Relaxed structures from a DFT study of As on Ga's site in GaAs (F-43m)

They can include metastable forms and reference structures, such as a clean host or a free molecule. Learned potentials proposed many of the starting structures, and made any amorphous part.

The perfect supercell (108 As and 108 Ga atoms), relaxed in DD-r2SCAN:
216
Lattice="0 0 -17.0037 17.0042 0 0 0 -17.0043 0" pbc="T T T"
As 1.417 -15.587 -15.587
As 7.085 -15.587 -15.587
As 12.753 -15.587 -15.587
As 4.251 -12.753 -15.587
As 9.919 -12.753 -15.587
As 15.587 -12.753 -15.587
As 1.417 -9.919 -15.587
As 7.085 -9.919 -15.587
As 12.753 -9.919 -15.587
As 4.251 -7.085 -15.587
As 9.919 -7.085 -15.587
As 15.587 -7.085 -15.587
As 1.417 -4.251 -15.587
As 7.085 -4.251 -15.587
As 12.753 -4.251 -15.587
As 4.251 -1.417 -15.587
As 9.919 -1.417 -15.587
As 15.587 -1.417 -15.587
Ga 0 -14.17 -14.17
Ga 5.668 -14.17 -14.17
Ga 11.336 -14.17 -14.17
Ga 2.834 -11.336 -14.17
Ga 8.502 -11.336 -14.17
Ga 14.17 -11.336 -14.17
Ga 0 -8.502 -14.17
Ga 5.668 -8.502 -14.17
Ga 11.336 -8.502 -14.17
Ga 2.834 -5.668 -14.17
Ga 8.502 -5.668 -14.17
Ga 14.17 -5.668 -14.17
Ga 0 -2.834 -14.17
Ga 5.668 -2.834 -14.17
Ga 11.336 -2.834 -14.17
Ga 2.834 0 -14.17
Ga 8.502 0 -14.17
Ga 14.17 0 -14.17
As 4.251 -15.587 -12.753
As 9.919 -15.587 -12.753
As 15.587 -15.587 -12.753
As 1.417 -12.753 -12.753
As 7.085 -12.753 -12.753
As 12.753 -12.753 -12.753
As 4.251 -9.919 -12.753
As 9.919 -9.919 -12.753
As 15.587 -9.919 -12.753
As 1.417 -7.085 -12.753
As 7.085 -7.085 -12.753
As 12.753 -7.085 -12.753
As 4.251 -4.251 -12.753
As 9.919 -4.251 -12.753
As 15.587 -4.251 -12.753
As 1.417 -1.417 -12.753
As 7.085 -1.417 -12.753
As 12.753 -1.417 -12.753
Ga 2.834 -14.17 -11.336
Ga 8.502 -14.17 -11.336
Ga 14.17 -14.17 -11.336
Ga 0 -11.336 -11.336
Ga 5.668 -11.336 -11.336
Ga 11.336 -11.336 -11.336
Ga 2.834 -8.502 -11.336
Ga 8.502 -8.502 -11.336
Ga 14.17 -8.502 -11.336
Ga 0 -5.668 -11.336
Ga 5.668 -5.668 -11.336
Ga 11.336 -5.668 -11.336
Ga 2.834 -2.834 -11.336
Ga 8.502 -2.834 -11.336
Ga 14.17 -2.834 -11.336
Ga 0 0 -11.336
Ga 5.668 0 -11.336
Ga 11.336 0 -11.336
As 1.417 -15.587 -9.919
As 7.085 -15.587 -9.919
As 12.753 -15.587 -9.919
As 4.251 -12.753 -9.919
As 9.919 -12.753 -9.919
As 15.587 -12.753 -9.919
As 1.417 -9.919 -9.919
As 7.085 -9.919 -9.919
As 12.753 -9.919 -9.919
As 4.251 -7.085 -9.919
As 9.919 -7.085 -9.919
As 15.587 -7.085 -9.919
As 1.417 -4.251 -9.919
As 7.085 -4.251 -9.919
As 12.753 -4.251 -9.919
As 4.251 -1.417 -9.919
As 9.919 -1.417 -9.919
As 15.587 -1.417 -9.919
Ga 0 -14.17 -8.502
Ga 5.668 -14.17 -8.502
Ga 11.336 -14.17 -8.502
Ga 2.834 -11.336 -8.502
Ga 8.502 -11.336 -8.502
Ga 14.17 -11.336 -8.502
Ga 0 -8.502 -8.502
Ga 5.668 -8.502 -8.502
Ga 11.336 -8.502 -8.502
Ga 2.834 -5.668 -8.502
Ga 8.502 -5.668 -8.502
Ga 14.17 -5.668 -8.502
Ga 0 -2.834 -8.502
Ga 5.668 -2.834 -8.502
Ga 11.336 -2.834 -8.502
Ga 2.834 0 -8.502
Ga 8.502 0 -8.502
Ga 14.17 0 -8.502
As 4.251 -15.587 -7.085
As 9.919 -15.587 -7.085
As 15.587 -15.587 -7.085
As 1.417 -12.753 -7.085
As 7.085 -12.753 -7.085
As 12.753 -12.753 -7.085
As 4.251 -9.919 -7.085
As 9.919 -9.919 -7.085
As 15.587 -9.919 -7.085
As 1.417 -7.085 -7.085
As 7.085 -7.085 -7.085
As 12.753 -7.085 -7.085
As 4.251 -4.251 -7.085
As 9.919 -4.251 -7.085
As 15.587 -4.251 -7.085
As 1.417 -1.417 -7.085
As 7.085 -1.417 -7.085
As 12.753 -1.417 -7.085
Ga 2.834 -14.17 -5.668
Ga 8.502 -14.17 -5.668
Ga 14.17 -14.17 -5.668
Ga 0 -11.336 -5.668
Ga 5.668 -11.336 -5.668
Ga 11.336 -11.336 -5.668
Ga 2.834 -8.502 -5.668
Ga 8.502 -8.502 -5.668
Ga 14.17 -8.502 -5.668
Ga 0 -5.668 -5.668
Ga 5.668 -5.668 -5.668
Ga 11.336 -5.668 -5.668
Ga 2.834 -2.834 -5.668
Ga 8.502 -2.834 -5.668
Ga 14.17 -2.834 -5.668
Ga 0 0 -5.668
Ga 5.668 0 -5.668
Ga 11.336 0 -5.668
As 1.417 -15.587 -4.251
As 7.085 -15.587 -4.251
As 12.753 -15.587 -4.251
As 4.251 -12.753 -4.251
As 9.919 -12.753 -4.251
As 15.587 -12.753 -4.251
As 1.417 -9.919 -4.251
As 7.085 -9.919 -4.251
As 12.753 -9.919 -4.251
As 4.251 -7.085 -4.251
As 9.919 -7.085 -4.251
As 15.587 -7.085 -4.251
As 1.417 -4.251 -4.251
As 7.085 -4.251 -4.251
As 12.753 -4.251 -4.251
As 4.251 -1.417 -4.251
As 9.919 -1.417 -4.251
As 15.587 -1.417 -4.251
Ga 0 -14.17 -2.834
Ga 5.668 -14.17 -2.834
Ga 11.336 -14.17 -2.834
Ga 2.834 -11.336 -2.834
Ga 8.502 -11.336 -2.834
Ga 14.17 -11.336 -2.834
Ga 0 -8.502 -2.834
Ga 5.668 -8.502 -2.834
Ga 11.336 -8.502 -2.834
Ga 2.834 -5.668 -2.834
Ga 8.502 -5.668 -2.834
Ga 14.17 -5.668 -2.834
Ga 0 -2.834 -2.834
Ga 5.668 -2.834 -2.834
Ga 11.336 -2.834 -2.834
Ga 2.834 0 -2.834
Ga 8.502 0 -2.834
Ga 14.17 0 -2.834
As 4.251 -15.587 -1.417
As 9.919 -15.587 -1.417
As 15.587 -15.587 -1.417
As 1.417 -12.753 -1.417
As 7.085 -12.753 -1.417
As 12.753 -12.753 -1.417
As 4.251 -9.919 -1.417
As 9.919 -9.919 -1.417
As 15.587 -9.919 -1.417
As 1.417 -7.085 -1.417
As 7.085 -7.085 -1.417
As 12.753 -7.085 -1.417
As 4.251 -4.251 -1.417
As 9.919 -4.251 -1.417
As 15.587 -4.251 -1.417
As 1.417 -1.417 -1.417
As 7.085 -1.417 -1.417
As 12.753 -1.417 -1.417
Ga 2.834 -14.17 0
Ga 8.502 -14.17 0
Ga 14.17 -14.17 0
Ga 0 -11.336 0
Ga 5.668 -11.336 0
Ga 11.336 -11.336 0
Ga 2.834 -8.502 0
Ga 8.502 -8.502 0
Ga 14.17 -8.502 0
Ga 0 -5.668 0
Ga 5.668 -5.668 0
Ga 11.336 -5.668 0
Ga 2.834 -2.834 0
Ga 8.502 -2.834 0
Ga 14.17 -2.834 0
Ga 0 0 0
Ga 5.668 0 0
Ga 11.336 0 0

The perfect supercell (108 As and 108 Ga atoms), relaxed in HISS:
216
Lattice="0 0 -17.0037 17.0042 0 0 0 -17.0043 0" pbc="T T T"
As 1.417 -15.587 -15.587
As 7.085 -15.587 -15.587
As 12.753 -15.587 -15.587
As 4.251 -12.753 -15.587
As 9.919 -12.753 -15.587
As 15.587 -12.753 -15.587
As 1.417 -9.919 -15.587
As 7.085 -9.919 -15.587
As 12.753 -9.919 -15.587
As 4.251 -7.085 -15.587
As 9.919 -7.085 -15.587
As 15.587 -7.085 -15.587
As 1.417 -4.251 -15.587
As 7.085 -4.251 -15.587
As 12.753 -4.251 -15.587
As 4.251 -1.417 -15.587
As 9.919 -1.417 -15.587
As 15.587 -1.417 -15.587
Ga 0 -14.17 -14.17
Ga 5.668 -14.17 -14.17
Ga 11.336 -14.17 -14.17
Ga 2.834 -11.336 -14.17
Ga 8.502 -11.336 -14.17
Ga 14.17 -11.336 -14.17
Ga 0 -8.502 -14.17
Ga 5.668 -8.502 -14.17
Ga 11.336 -8.502 -14.17
Ga 2.834 -5.668 -14.17
Ga 8.502 -5.668 -14.17
Ga 14.17 -5.668 -14.17
Ga 0 -2.834 -14.17
Ga 5.668 -2.834 -14.17
Ga 11.336 -2.834 -14.17
Ga 2.834 0 -14.17
Ga 8.502 0 -14.17
Ga 14.17 0 -14.17
As 4.251 -15.587 -12.753
As 9.919 -15.587 -12.753
As 15.587 -15.587 -12.753
As 1.417 -12.753 -12.753
As 7.085 -12.753 -12.753
As 12.753 -12.753 -12.753
As 4.251 -9.919 -12.753
As 9.919 -9.919 -12.753
As 15.587 -9.919 -12.753
As 1.417 -7.085 -12.753
As 7.085 -7.085 -12.753
As 12.753 -7.085 -12.753
As 4.251 -4.251 -12.753
As 9.919 -4.251 -12.753
As 15.587 -4.251 -12.753
As 1.417 -1.417 -12.753
As 7.085 -1.417 -12.753
As 12.753 -1.417 -12.753
Ga 2.834 -14.17 -11.336
Ga 8.502 -14.17 -11.336
Ga 14.17 -14.17 -11.336
Ga 0 -11.336 -11.336
Ga 5.668 -11.336 -11.336
Ga 11.336 -11.336 -11.336
Ga 2.834 -8.502 -11.336
Ga 8.502 -8.502 -11.336
Ga 14.17 -8.502 -11.336
Ga 0 -5.668 -11.336
Ga 5.668 -5.668 -11.336
Ga 11.336 -5.668 -11.336
Ga 2.834 -2.834 -11.336
Ga 8.502 -2.834 -11.336
Ga 14.17 -2.834 -11.336
Ga 0 0 -11.336
Ga 5.668 0 -11.336
Ga 11.336 0 -11.336
As 1.417 -15.587 -9.919
As 7.085 -15.587 -9.919
As 12.753 -15.587 -9.919
As 4.251 -12.753 -9.919
As 9.919 -12.753 -9.919
As 15.587 -12.753 -9.919
As 1.417 -9.919 -9.919
As 7.085 -9.919 -9.919
As 12.753 -9.919 -9.919
As 4.251 -7.085 -9.919
As 9.919 -7.085 -9.919
As 15.587 -7.085 -9.919
As 1.417 -4.251 -9.919
As 7.085 -4.251 -9.919
As 12.753 -4.251 -9.919
As 4.251 -1.417 -9.919
As 9.919 -1.417 -9.919
As 15.587 -1.417 -9.919
Ga 0 -14.17 -8.502
Ga 5.668 -14.17 -8.502
Ga 11.336 -14.17 -8.502
Ga 2.834 -11.336 -8.502
Ga 8.502 -11.336 -8.502
Ga 14.17 -11.336 -8.502
Ga 0 -8.502 -8.502
Ga 5.668 -8.502 -8.502
Ga 11.336 -8.502 -8.502
Ga 2.834 -5.668 -8.502
Ga 8.502 -5.668 -8.502
Ga 14.17 -5.668 -8.502
Ga 0 -2.834 -8.502
Ga 5.668 -2.834 -8.502
Ga 11.336 -2.834 -8.502
Ga 2.834 0 -8.502
Ga 8.502 0 -8.502
Ga 14.17 0 -8.502
As 4.251 -15.587 -7.085
As 9.919 -15.587 -7.085
As 15.587 -15.587 -7.085
As 1.417 -12.753 -7.085
As 7.085 -12.753 -7.085
As 12.753 -12.753 -7.085
As 4.251 -9.919 -7.085
As 9.919 -9.919 -7.085
As 15.587 -9.919 -7.085
As 1.417 -7.085 -7.085
As 7.085 -7.085 -7.085
As 12.753 -7.085 -7.085
As 4.251 -4.251 -7.085
As 9.919 -4.251 -7.085
As 15.587 -4.251 -7.085
As 1.417 -1.417 -7.085
As 7.085 -1.417 -7.085
As 12.753 -1.417 -7.085
Ga 2.834 -14.17 -5.668
Ga 8.502 -14.17 -5.668
Ga 14.17 -14.17 -5.668
Ga 0 -11.336 -5.668
Ga 5.668 -11.336 -5.668
Ga 11.336 -11.336 -5.668
Ga 2.834 -8.502 -5.668
Ga 8.502 -8.502 -5.668
Ga 14.17 -8.502 -5.668
Ga 0 -5.668 -5.668
Ga 5.668 -5.668 -5.668
Ga 11.336 -5.668 -5.668
Ga 2.834 -2.834 -5.668
Ga 8.502 -2.834 -5.668
Ga 14.17 -2.834 -5.668
Ga 0 0 -5.668
Ga 5.668 0 -5.668
Ga 11.336 0 -5.668
As 1.417 -15.587 -4.251
As 7.085 -15.587 -4.251
As 12.753 -15.587 -4.251
As 4.251 -12.753 -4.251
As 9.919 -12.753 -4.251
As 15.587 -12.753 -4.251
As 1.417 -9.919 -4.251
As 7.085 -9.919 -4.251
As 12.753 -9.919 -4.251
As 4.251 -7.085 -4.251
As 9.919 -7.085 -4.251
As 15.587 -7.085 -4.251
As 1.417 -4.251 -4.251
As 7.085 -4.251 -4.251
As 12.753 -4.251 -4.251
As 4.251 -1.417 -4.251
As 9.919 -1.417 -4.251
As 15.587 -1.417 -4.251
Ga 0 -14.17 -2.834
Ga 5.668 -14.17 -2.834
Ga 11.336 -14.17 -2.834
Ga 2.834 -11.336 -2.834
Ga 8.502 -11.336 -2.834
Ga 14.17 -11.336 -2.834
Ga 0 -8.502 -2.834
Ga 5.668 -8.502 -2.834
Ga 11.336 -8.502 -2.834
Ga 2.834 -5.668 -2.834
Ga 8.502 -5.668 -2.834
Ga 14.17 -5.668 -2.834
Ga 0 -2.834 -2.834
Ga 5.668 -2.834 -2.834
Ga 11.336 -2.834 -2.834
Ga 2.834 0 -2.834
Ga 8.502 0 -2.834
Ga 14.17 0 -2.834
As 4.251 -15.587 -1.417
As 9.919 -15.587 -1.417
As 15.587 -15.587 -1.417
As 1.417 -12.753 -1.417
As 7.085 -12.753 -1.417
As 12.753 -12.753 -1.417
As 4.251 -9.919 -1.417
As 9.919 -9.919 -1.417
As 15.587 -9.919 -1.417
As 1.417 -7.085 -1.417
As 7.085 -7.085 -1.417
As 12.753 -7.085 -1.417
As 4.251 -4.251 -1.417
As 9.919 -4.251 -1.417
As 15.587 -4.251 -1.417
As 1.417 -1.417 -1.417
As 7.085 -1.417 -1.417
As 12.753 -1.417 -1.417
Ga 2.834 -14.17 0
Ga 8.502 -14.17 0
Ga 14.17 -14.17 0
Ga 0 -11.336 0
Ga 5.668 -11.336 0
Ga 11.336 -11.336 0
Ga 2.834 -8.502 0
Ga 8.502 -8.502 0
Ga 14.17 -8.502 0
Ga 0 -5.668 0
Ga 5.668 -5.668 0
Ga 11.336 -5.668 0
Ga 2.834 -2.834 0
Ga 8.502 -2.834 0
Ga 14.17 -2.834 0
Ga 0 0 0
Ga 5.668 0 0
Ga 11.336 0 0

The perfect supercell (108 As and 108 Ga atoms), relaxed in r2SCAN:
216
Lattice="0 0 -17.0037 17.0042 0 0 0 -17.0043 0" pbc="T T T"
As 1.417 -15.587 -15.587
As 7.085 -15.587 -15.587
As 12.753 -15.587 -15.587
As 4.251 -12.753 -15.587
As 9.919 -12.753 -15.587
As 15.587 -12.753 -15.587
As 1.417 -9.919 -15.587
As 7.085 -9.919 -15.587
As 12.753 -9.919 -15.587
As 4.251 -7.085 -15.587
As 9.919 -7.085 -15.587
As 15.587 -7.085 -15.587
As 1.417 -4.251 -15.587
As 7.085 -4.251 -15.587
As 12.753 -4.251 -15.587
As 4.251 -1.417 -15.587
As 9.919 -1.417 -15.587
As 15.587 -1.417 -15.587
Ga 0 -14.17 -14.17
Ga 5.668 -14.17 -14.17
Ga 11.336 -14.17 -14.17
Ga 2.834 -11.336 -14.17
Ga 8.502 -11.336 -14.17
Ga 14.17 -11.336 -14.17
Ga 0 -8.502 -14.17
Ga 5.668 -8.502 -14.17
Ga 11.336 -8.502 -14.17
Ga 2.834 -5.668 -14.17
Ga 8.502 -5.668 -14.17
Ga 14.17 -5.668 -14.17
Ga 0 -2.834 -14.17
Ga 5.668 -2.834 -14.17
Ga 11.336 -2.834 -14.17
Ga 2.834 0 -14.17
Ga 8.502 0 -14.17
Ga 14.17 0 -14.17
As 4.251 -15.587 -12.753
As 9.919 -15.587 -12.753
As 15.587 -15.587 -12.753
As 1.417 -12.753 -12.753
As 7.085 -12.753 -12.753
As 12.753 -12.753 -12.753
As 4.251 -9.919 -12.753
As 9.919 -9.919 -12.753
As 15.587 -9.919 -12.753
As 1.417 -7.085 -12.753
As 7.085 -7.085 -12.753
As 12.753 -7.085 -12.753
As 4.251 -4.251 -12.753
As 9.919 -4.251 -12.753
As 15.587 -4.251 -12.753
As 1.417 -1.417 -12.753
As 7.085 -1.417 -12.753
As 12.753 -1.417 -12.753
Ga 2.834 -14.17 -11.336
Ga 8.502 -14.17 -11.336
Ga 14.17 -14.17 -11.336
Ga 0 -11.336 -11.336
Ga 5.668 -11.336 -11.336
Ga 11.336 -11.336 -11.336
Ga 2.834 -8.502 -11.336
Ga 8.502 -8.502 -11.336
Ga 14.17 -8.502 -11.336
Ga 0 -5.668 -11.336
Ga 5.668 -5.668 -11.336
Ga 11.336 -5.668 -11.336
Ga 2.834 -2.834 -11.336
Ga 8.502 -2.834 -11.336
Ga 14.17 -2.834 -11.336
Ga 0 0 -11.336
Ga 5.668 0 -11.336
Ga 11.336 0 -11.336
As 1.417 -15.587 -9.919
As 7.085 -15.587 -9.919
As 12.753 -15.587 -9.919
As 4.251 -12.753 -9.919
As 9.919 -12.753 -9.919
As 15.587 -12.753 -9.919
As 1.417 -9.919 -9.919
As 7.085 -9.919 -9.919
As 12.753 -9.919 -9.919
As 4.251 -7.085 -9.919
As 9.919 -7.085 -9.919
As 15.587 -7.085 -9.919
As 1.417 -4.251 -9.919
As 7.085 -4.251 -9.919
As 12.753 -4.251 -9.919
As 4.251 -1.417 -9.919
As 9.919 -1.417 -9.919
As 15.587 -1.417 -9.919
Ga 0 -14.17 -8.502
Ga 5.668 -14.17 -8.502
Ga 11.336 -14.17 -8.502
Ga 2.834 -11.336 -8.502
Ga 8.502 -11.336 -8.502
Ga 14.17 -11.336 -8.502
Ga 0 -8.502 -8.502
Ga 5.668 -8.502 -8.502
Ga 11.336 -8.502 -8.502
Ga 2.834 -5.668 -8.502
Ga 8.502 -5.668 -8.502
Ga 14.17 -5.668 -8.502
Ga 0 -2.834 -8.502
Ga 5.668 -2.834 -8.502
Ga 11.336 -2.834 -8.502
Ga 2.834 0 -8.502
Ga 8.502 0 -8.502
Ga 14.17 0 -8.502
As 4.251 -15.587 -7.085
As 9.919 -15.587 -7.085
As 15.587 -15.587 -7.085
As 1.417 -12.753 -7.085
As 7.085 -12.753 -7.085
As 12.753 -12.753 -7.085
As 4.251 -9.919 -7.085
As 9.919 -9.919 -7.085
As 15.587 -9.919 -7.085
As 1.417 -7.085 -7.085
As 7.085 -7.085 -7.085
As 12.753 -7.085 -7.085
As 4.251 -4.251 -7.085
As 9.919 -4.251 -7.085
As 15.587 -4.251 -7.085
As 1.417 -1.417 -7.085
As 7.085 -1.417 -7.085
As 12.753 -1.417 -7.085
Ga 2.834 -14.17 -5.668
Ga 8.502 -14.17 -5.668
Ga 14.17 -14.17 -5.668
Ga 0 -11.336 -5.668
Ga 5.668 -11.336 -5.668
Ga 11.336 -11.336 -5.668
Ga 2.834 -8.502 -5.668
Ga 8.502 -8.502 -5.668
Ga 14.17 -8.502 -5.668
Ga 0 -5.668 -5.668
Ga 5.668 -5.668 -5.668
Ga 11.336 -5.668 -5.668
Ga 2.834 -2.834 -5.668
Ga 8.502 -2.834 -5.668
Ga 14.17 -2.834 -5.668
Ga 0 0 -5.668
Ga 5.668 0 -5.668
Ga 11.336 0 -5.668
As 1.417 -15.587 -4.251
As 7.085 -15.587 -4.251
As 12.753 -15.587 -4.251
As 4.251 -12.753 -4.251
As 9.919 -12.753 -4.251
As 15.587 -12.753 -4.251
As 1.417 -9.919 -4.251
As 7.085 -9.919 -4.251
As 12.753 -9.919 -4.251
As 4.251 -7.085 -4.251
As 9.919 -7.085 -4.251
As 15.587 -7.085 -4.251
As 1.417 -4.251 -4.251
As 7.085 -4.251 -4.251
As 12.753 -4.251 -4.251
As 4.251 -1.417 -4.251
As 9.919 -1.417 -4.251
As 15.587 -1.417 -4.251
Ga 0 -14.17 -2.834
Ga 5.668 -14.17 -2.834
Ga 11.336 -14.17 -2.834
Ga 2.834 -11.336 -2.834
Ga 8.502 -11.336 -2.834
Ga 14.17 -11.336 -2.834
Ga 0 -8.502 -2.834
Ga 5.668 -8.502 -2.834
Ga 11.336 -8.502 -2.834
Ga 2.834 -5.668 -2.834
Ga 8.502 -5.668 -2.834
Ga 14.17 -5.668 -2.834
Ga 0 -2.834 -2.834
Ga 5.668 -2.834 -2.834
Ga 11.336 -2.834 -2.834
Ga 2.834 0 -2.834
Ga 8.502 0 -2.834
Ga 14.17 0 -2.834
As 4.251 -15.587 -1.417
As 9.919 -15.587 -1.417
As 15.587 -15.587 -1.417
As 1.417 -12.753 -1.417
As 7.085 -12.753 -1.417
As 12.753 -12.753 -1.417
As 4.251 -9.919 -1.417
As 9.919 -9.919 -1.417
As 15.587 -9.919 -1.417
As 1.417 -7.085 -1.417
As 7.085 -7.085 -1.417
As 12.753 -7.085 -1.417
As 4.251 -4.251 -1.417
As 9.919 -4.251 -1.417
As 15.587 -4.251 -1.417
As 1.417 -1.417 -1.417
As 7.085 -1.417 -1.417
As 12.753 -1.417 -1.417
Ga 2.834 -14.17 0
Ga 8.502 -14.17 0
Ga 14.17 -14.17 0
Ga 0 -11.336 0
Ga 5.668 -11.336 0
Ga 11.336 -11.336 0
Ga 2.834 -8.502 0
Ga 8.502 -8.502 0
Ga 14.17 -8.502 0
Ga 0 -5.668 0
Ga 5.668 -5.668 0
Ga 11.336 -5.668 0
Ga 2.834 -2.834 0
Ga 8.502 -2.834 0
Ga 14.17 -2.834 0
Ga 0 0 0
Ga 5.668 0 0
Ga 11.336 0 0

A periodic cell (109 As and 107 Ga atoms), relaxed in HSE06:
216
Lattice="0 0 -17.0037 17.0042 0 0 0 -17.0043 0" pbc="T T T"
Ga 14.157 -14.157 -16.984
As 0.017 -0.016 -16.988
As 7.085 -15.586 -15.587
As 12.744 -15.588 -15.582
As 9.916 -12.751 -15.586
As 4.273 -12.73 -15.583
As 15.588 -12.744 -15.582
As 1.418 -9.916 -15.586
As 7.09 -9.91 -15.584
As 12.751 -9.916 -15.586
As 4.25 -7.083 -15.587
As 9.91 -7.09 -15.584
As 15.586 -7.085 -15.587
As 12.73 -4.273 -15.583
As 1.412 -4.244 -15.593
As 7.083 -4.25 -15.587
As 4.244 -1.411 -15.593
As 9.916 -1.418 -15.586
As 1.491 -15.473 -15.512
As 15.473 -1.491 -15.512
Ga 2.849 -16.994 -14.155
Ga 5.672 -14.167 -14.168
Ga 11.33 -14.167 -14.166
Ga 2.837 -11.331 -14.168
Ga 8.502 -11.334 -14.168
Ga 14.167 -11.33 -14.166
Ga -0.001 -8.501 -14.168
Ga 5.667 -8.499 -14.169
Ga 11.334 -8.502 -14.168
Ga 2.831 -5.663 -14.173
Ga 8.499 -5.667 -14.169
Ga 14.167 -5.671 -14.168
Ga 5.663 -2.831 -14.173
Ga 11.331 -2.836 -14.168
Ga 16.994 -2.849 -14.155
Ga 8.501 0.001 -14.168
Ga 14.133 -16.999 -14.135
Ga 16.999 -14.133 -14.135
As 15.585 -15.585 -12.75
As 7.087 -12.751 -12.75
As 12.752 -12.752 -12.752
As 4.253 -9.915 -12.751
As 9.919 -9.919 -12.751
As 1.417 -7.083 -12.754
As 7.083 -7.083 -12.752
As 12.751 -7.087 -12.75
As 9.915 -4.253 -12.751
As 4.248 -4.248 -12.756
As 1.412 -1.411 -12.76
As 7.083 -1.417 -12.754
As 4.265 -15.584 -12.739
As 9.916 -15.587 -12.749
As 1.421 -12.73 -12.731
As 15.587 -9.916 -12.749
As 15.584 -4.265 -12.739
As 12.73 -1.421 -12.731
Ga 2.837 -14.167 -11.333
Ga 8.503 -14.168 -11.333
Ga 14.168 -14.168 -11.333
Ga 0.001 -11.322 -11.32
Ga 5.669 -11.334 -11.335
Ga 11.336 -11.336 -11.333
Ga 2.835 -8.499 -11.337
Ga 8.501 -8.501 -11.335
Ga 14.168 -8.503 -11.333
Ga -0.001 -5.677 -11.327
Ga 5.667 -5.666 -11.338
Ga 11.335 -5.669 -11.335
Ga 2.831 -2.831 -11.341
Ga 8.499 -2.835 -11.337
Ga 14.167 -2.836 -11.333
Ga -0.001 0.001 -11.334
Ga 5.677 0.001 -11.327
Ga 11.322 -0.001 -11.32
As 1.417 -15.586 -9.919
As 7.091 -15.585 -9.913
As 12.75 -15.586 -9.917
As 4.254 -12.751 -9.917
As 9.92 -12.753 -9.917
As 15.586 -12.75 -9.917
As 1.42 -9.91 -9.914
As 7.086 -9.918 -9.919
As 12.753 -9.92 -9.917
As 4.252 -7.083 -9.921
As 9.918 -7.086 -9.919
As 15.585 -7.091 -9.913
As 7.083 -4.252 -9.921
As 12.751 -4.254 -9.917
As 1.417 -4.25 -9.921
As 4.25 -1.417 -9.921
As 9.91 -1.42 -9.914
As 15.586 -1.417 -9.919
Ga 0 -14.169 -8.503
Ga 5.671 -14.168 -8.501
Ga 11.337 -14.169 -8.499
Ga 2.836 -11.334 -8.502
Ga 8.503 -11.336 -8.501
Ga 14.169 -11.337 -8.499
Ga 0 -8.505 -8.5
Ga 5.669 -8.501 -8.503
Ga 11.336 -8.503 -8.501
Ga 2.835 -5.667 -8.506
Ga 8.501 -5.669 -8.503
Ga 14.168 -5.671 -8.501
Ga -0.001 -2.836 -8.503
Ga 5.667 -2.835 -8.506
Ga 11.334 -2.836 -8.503
Ga 2.836 0.001 -8.503
Ga 8.505 0 -8.5
Ga 14.169 0 -8.503
As 4.255 -15.587 -7.088
As 9.919 -15.586 -7.085
As 15.587 -15.587 -7.087
As 1.418 -12.751 -7.088
As 7.087 -12.753 -7.084
As 12.754 -12.754 -7.082
As 4.254 -9.919 -7.085
As 9.92 -9.92 -7.084
As 15.586 -9.919 -7.086
As 1.42 -7.091 -7.094
As 7.086 -7.086 -7.086
As 12.753 -7.087 -7.084
As 4.253 -4.253 -7.089
As 9.919 -4.253 -7.085
As 15.587 -4.255 -7.088
As 1.418 -1.418 -7.088
As 7.091 -1.42 -7.094
As 12.751 -1.418 -7.088
Ga 2.838 -14.167 -5.674
Ga 8.505 -14.169 -5.667
Ga 14.172 -14.172 -5.666
Ga 0.002 -11.332 -5.672
Ga 5.671 -11.336 -5.669
Ga 11.338 -11.338 -5.666
Ga 2.836 -8.502 -5.671
Ga 8.503 -8.503 -5.669
Ga 14.169 -8.505 -5.667
Ga 0.001 -5.684 -5.682
Ga 5.669 -5.669 -5.67
Ga 11.336 -5.671 -5.669
Ga 2.837 -2.836 -5.673
Ga 8.502 -2.836 -5.671
Ga 14.167 -2.838 -5.674
Ga 0.001 -0.001 -5.674
Ga 5.684 -0.001 -5.682
Ga 11.332 -0.002 -5.672
As 1.422 -15.588 -4.26
As 7.087 -15.586 -4.254
As 12.75 -15.591 -4.255
As 4.252 -12.752 -4.253
As 9.922 -12.754 -4.25
As 15.591 -12.75 -4.255
As 1.418 -9.916 -4.254
As 7.087 -9.92 -4.252
As 12.754 -9.922 -4.25
As 4.254 -7.087 -4.253
As 9.92 -7.087 -4.252
As 15.586 -7.087 -4.254
As 1.421 -4.273 -4.275
As 7.087 -4.254 -4.253
As 12.752 -4.252 -4.253
As 4.273 -1.421 -4.275
As 9.916 -1.418 -4.254
As 15.588 -1.422 -4.26
Ga 2.869 -17 -2.872
Ga 17 -2.869 -2.872
Ga 0.02 -14.158 -2.847
Ga 5.671 -14.168 -2.836
Ga 11.338 -14.172 -2.832
Ga 2.838 -11.33 -2.837
Ga 8.505 -11.337 -2.835
Ga 14.172 -11.338 -2.832
Ga 0 -8.501 -2.836
Ga 5.671 -8.503 -2.836
Ga 11.337 -8.505 -2.835
Ga 2.837 -5.671 -2.837
Ga 8.503 -5.671 -2.836
Ga 14.168 -5.671 -2.836
Ga 5.671 -2.836 -2.837
Ga 11.33 -2.838 -2.837
Ga 8.501 0 -2.836
Ga 14.158 -0.02 -2.847
As 15.541 -15.541 -1.463
As 1.492 -1.492 -1.532
As 4.253 -15.585 -1.419
As 9.918 -15.587 -1.418
As 7.087 -12.75 -1.419
As 1.422 -12.744 -1.416
As 12.75 -12.75 -1.414
As 4.255 -9.916 -1.418
As 9.919 -9.919 -1.418
As 15.587 -9.917 -1.418
As 1.417 -7.085 -1.419
As 7.091 -7.091 -1.42
As 12.75 -7.087 -1.419
As 4.265 -4.265 -1.421
As 9.916 -4.255 -1.418
As 15.585 -4.253 -1.419
As 7.085 -1.417 -1.419
As 12.744 -1.422 -1.416
Ga 8.501 -14.169 0
Ga 2.868 -14.133 -0.005
Ga 0.001 -11.33 0.001
Ga 5.684 -11.322 0.001
Ga 11.332 -11.332 0.001
Ga 2.836 -8.501 -0.001
Ga 8.504 -8.504 0
Ga 14.169 -8.501 0
Ga -0.001 -5.67 -0.001
Ga 5.678 -5.678 -0.002
Ga 11.322 -5.684 0.001
Ga 14.133 -2.868 -0.005
Ga 2.849 -2.849 -0.011
Ga 8.501 -2.836 -0.001
Ga 5.67 0.001 -0.001
Ga 11.33 -0.001 0.001
